Relaxed structures: F-43m GaAs(110) on Pm-3m PbTiO3(100)

2 cells of GaAs(110) on 3 of PbTiO3(100), with [1-10] along [010]; the film is strained by +4.3% and −1.6% in the plane and −1.1% along its normal. The learned potential PET-MAD placed the film on the substrate, for up to three pairs of terminations. DFT then relaxed up to 6 Å on each side of the interface, with the rest of the substrate held and the rest of the film rigid, and the same atoms of each slab alone.

The interface (24 As, 24 Ga, 45 O, 15 Pb and 15 Ti atoms), relaxed in r2SCAN+rVV10:
123
Lattice="3.9296 0 0 0 11.7887 0 0 0 56" pbc="T T F"
Pb 0.438 0.048 6.976
O 1.829 1.958 6.962
Pb 0.438 3.977 6.976
O 1.829 5.888 6.962
Pb 0.438 7.907 6.976
O 1.829 9.817 6.962
Ti 2.093 1.986 8.836
O 1.842 3.921 8.845
Ti 2.093 5.916 8.836
O 1.842 7.851 8.845
Ti 2.093 9.846 8.836
O 1.842 11.78 8.845
O 3.89 1.934 8.883
O 3.89 5.864 8.883
O 3.89 9.793 8.883
Pb 0.21 0.032 10.89
O 1.879 1.951 10.858
Pb 0.21 3.962 10.89
O 1.879 5.88 10.858
Pb 0.21 7.891 10.89
O 1.879 9.81 10.858
O 1.965 0 12.819
O 0 1.965 12.819
Ti 1.965 1.965 12.819
O 1.965 3.93 12.819
O 0 5.894 12.819
Ti 1.965 5.894 12.819
O 1.965 7.859 12.819
O 0 9.824 12.819
Ti 1.965 9.824 12.819
Pb 0 0 14.784
O 1.965 1.965 14.784
Pb 0 3.93 14.784
O 1.965 5.894 14.784
Pb 0 7.859 14.784
O 1.965 9.824 14.784
O 1.965 0 16.748
O 0 1.965 16.748
Ti 1.965 1.965 16.748
O 1.965 3.93 16.748
O 0 5.894 16.748
Ti 1.965 5.894 16.748
O 1.965 7.859 16.748
O 0 9.824 16.748
Ti 1.965 9.824 16.748
Pb 0 0 18.713
O 1.965 1.965 18.713
Pb 0 3.93 18.713
O 1.965 5.894 18.713
Pb 0 7.859 18.713
O 1.965 9.824 18.713
O 2.008 3.928 20.622
Ti 1.905 9.884 20.634
O 0.036 1.923 20.652
Ti 1.904 2.045 20.679
O 0.036 5.921 20.674
Ti 1.9 5.879 20.658
O 2.028 7.836 20.68
O 0.034 9.767 20.679
O 2.011 11.749 20.671
Pb 3.788 7.814 22.484
O 2.026 1.956 22.634
O 2.042 5.894 22.649
Pb 3.84 0.208 22.682
O 2.003 9.706 22.695
Pb 3.817 4.028 22.975
O 1.998 11.709 24.336
Ti 1.944 9.897 24.491
O 0.04 1.906 24.564
Ti 1.873 2.028 24.594
O 0.041 5.897 24.563
Ti 1.86 6.123 24.573
O 1.988 7.918 24.622
O 2.002 3.857 24.658
O 0.029 9.97 25.187
Ga 0.029 10.909 26.896
As 1.996 0.575 26.989
As 2.026 6.046 27.22
Ga 0.062 4.808 27.713
As 0.036 9.229 28.863
Ga 2.001 7.752 28.999
Ga 1.999 1.61 29.161
As 0.036 3.049 29.279
As 2 6.239 31.012
Ga 0.038 10.517 30.997
As 2.003 0.185 31.115
Ga 0.035 4.744 31.095
Ga 2.001 1.734 33.027
As 0.037 3.212 33.027
Ga 2.001 7.629 33.027
As 0.037 9.106 33.027
As 2.001 0.265 35.003
Ga 0.036 4.681 35.003
As 2.001 6.159 35.003
Ga 0.036 10.576 35.003
Ga 2.001 1.734 36.978
As 0.037 3.212 36.978
Ga 2.001 7.629 36.978
As 0.037 9.106 36.978
As 2.001 0.265 38.954
Ga 0.036 4.681 38.954
As 2.001 6.159 38.954
Ga 0.036 10.576 38.954
Ga 2.001 1.734 40.929
As 0.037 3.212 40.929
Ga 2.001 7.629 40.929
As 0.037 9.106 40.929
As 2.001 0.265 42.905
Ga 0.036 4.681 42.905
As 2.001 6.159 42.905
Ga 0.036 10.576 42.905
Ga 2.004 1.746 44.865
As 0.039 3.235 44.892
Ga 2.004 7.64 44.865
As 0.039 9.129 44.892
As 2.007 0.249 46.842
As 2.007 6.144 46.842
Ga 0.043 4.668 46.935
Ga 0.043 10.562 46.935
Ga 2.002 2.139 48.362
Ga 2.002 8.033 48.362
As 0.038 3.362 49.038
As 0.038 9.256 49.038

The strained slab of F-43m GaAs(110) alone (24 As and 24 Ga atoms), relaxed in r2SCAN+rVV10:
48
Lattice="3.9296 0 0 0 11.7887 0 0 0 35.84" pbc="T T F"
As 1.997 0.421 6.848
As 1.997 6.314 6.848
Ga 0.031 5.091 7.523
Ga 0.031 10.987 7.524
Ga 2.002 1.726 8.951
As 0.036 3.202 9.044
Ga 2.002 7.62 8.951
As 0.036 9.096 9.044
As 1.998 0.293 10.993
Ga 0.033 4.699 11.021
As 1.998 6.187 10.994
Ga 0.033 10.593 11.021
Ga 1.995 1.74 12.982
As 0.031 3.218 12.981
Ga 1.995 7.634 12.982
As 0.031 9.112 12.981
As 1.996 0.27 14.957
Ga 0.03 4.687 14.957
As 1.996 6.165 14.957
Ga 0.03 10.581 14.957
Ga 1.995 1.74 16.933
As 0.031 3.218 16.932
Ga 1.995 7.634 16.933
As 0.031 9.112 16.932
As 1.996 0.27 18.908
Ga 0.03 4.687 18.908
As 1.996 6.165 18.908
Ga 0.03 10.581 18.908
Ga 1.995 1.74 20.883
As 0.031 3.218 20.883
Ga 1.995 7.634 20.883
As 0.031 9.112 20.883
As 1.996 0.27 22.859
Ga 0.03 4.687 22.859
As 1.996 6.165 22.859
Ga 0.03 10.581 22.859
Ga 1.998 1.752 24.819
As 0.033 3.24 24.847
Ga 1.998 7.646 24.819
As 0.033 9.135 24.847
As 2.001 0.255 26.797
As 2.001 6.149 26.797
Ga 0.037 4.673 26.889
Ga 0.037 10.568 26.889
Ga 1.996 2.145 28.317
Ga 1.996 8.039 28.317
As 0.032 3.368 28.992
As 0.032 9.262 28.992

The interface (24 As, 24 Ga, 45 O, 15 Pb and 15 Ti atoms), relaxed in r2SCAN+rVV10:
123
Lattice="3.9296 0 0 0 11.7887 0 0 0 56" pbc="T T F"
O 2.028 0.051 6.734
O 0.057 2.022 6.73
O 2.028 3.98 6.734
O 0.057 5.951 6.73
O 2.028 7.91 6.734
O 0.057 9.881 6.73
Ti 1.885 1.895 6.874
Ti 1.885 5.824 6.874
Ti 1.885 9.754 6.874
Pb 3.807 3.828 8.566
Pb 3.807 7.758 8.566
Pb 3.807 11.688 8.566
O 2.018 2.011 8.699
O 2.018 5.941 8.699
O 2.018 9.871 8.699
O 2.021 0.035 10.699
Ti 1.895 1.903 10.719
O 0.043 2.012 10.697
O 2.021 3.965 10.699
Ti 1.895 5.833 10.719
O 0.043 5.941 10.697
O 2.021 7.894 10.699
Ti 1.895 9.762 10.719
O 0.043 9.871 10.697
Pb 0 0 12.639
O 1.965 1.965 12.639
Pb 0 3.93 12.639
O 1.965 5.894 12.639
Pb 0 7.859 12.639
O 1.965 9.824 12.639
O 1.965 0 14.604
O 0 1.965 14.604
Ti 1.965 1.965 14.604
O 1.965 3.93 14.604
O 0 5.894 14.604
Ti 1.965 5.894 14.604
O 1.965 7.859 14.604
O 0 9.824 14.604
Ti 1.965 9.824 14.604
Pb 0 0 16.569
O 1.965 1.965 16.569
Pb 0 3.93 16.569
O 1.965 5.894 16.569
Pb 0 7.859 16.569
O 1.965 9.824 16.569
O 1.965 0 18.534
O 0 1.965 18.534
Ti 1.965 1.965 18.534
O 1.965 3.93 18.534
O 0 5.894 18.534
Ti 1.965 5.894 18.534
O 1.965 7.859 18.534
O 0 9.824 18.534
Ti 1.965 9.824 18.534
Pb 0.007 7.729 20.444
Pb 0.004 0.243 20.485
O 1.963 1.825 20.461
O 1.963 6.005 20.489
Pb 0.002 4.018 20.591
O 1.968 9.745 20.579
O 1.962 3.912 22.3
O 3.928 1.925 22.361
Ti 1.976 9.855 22.374
Ti 1.966 2.09 22.529
O 3.928 5.824 22.461
Ti 1.968 6.019 22.596
O 1.96 11.678 22.56
O 1.957 7.871 22.689
O 3.925 9.734 22.858
O 1.961 1.92 24.348
Pb 0.003 0.328 24.378
O 1.964 5.624 24.382
Pb 0.004 4.259 24.481
Pb 0.013 8.189 24.698
O 1.969 9.419 25.389
Ga 1.971 10.109 27.138
As 0.007 5.487 27.284
As 0.007 11.525 27.298
Ga 1.972 4.264 27.934
As 1.972 8.462 29.127
Ga 0.007 7.008 29.288
Ga 0.007 0.955 29.353
As 1.972 2.416 29.429
Ga 1.973 9.82 31.219
Ga 1.972 4.008 31.325
As 0.007 5.489 31.263
As 0.008 11.297 31.317
Ga 0.007 1.02 33.256
As 1.973 2.498 33.256
Ga 0.007 6.914 33.256
As 1.973 8.392 33.256
Ga 1.972 3.967 35.231
As 0.008 5.445 35.231
Ga 1.972 9.861 35.231
As 0.008 11.339 35.231
Ga 0.007 1.02 37.207
As 1.973 2.498 37.207
Ga 0.007 6.914 37.207
As 1.973 8.392 37.207
Ga 1.972 3.967 39.182
As 0.008 5.445 39.182
Ga 1.972 9.861 39.182
As 0.008 11.339 39.182
Ga 0.007 1.02 41.158
As 1.973 2.498 41.158
Ga 0.007 6.914 41.158
As 1.973 8.392 41.158
Ga 1.972 3.967 43.133
As 0.008 5.445 43.133
Ga 1.972 9.861 43.133
As 0.008 11.339 43.133
Ga 0.01 1.032 45.093
As 1.975 2.52 45.121
Ga 0.01 6.926 45.093
As 1.975 8.415 45.121
As 0.013 5.429 47.071
As 0.013 11.324 47.071
Ga 1.979 3.953 47.164
Ga 1.979 9.848 47.164
Ga 0.008 1.425 48.591
Ga 0.008 7.319 48.591
As 1.974 2.648 49.267
As 1.974 8.542 49.267
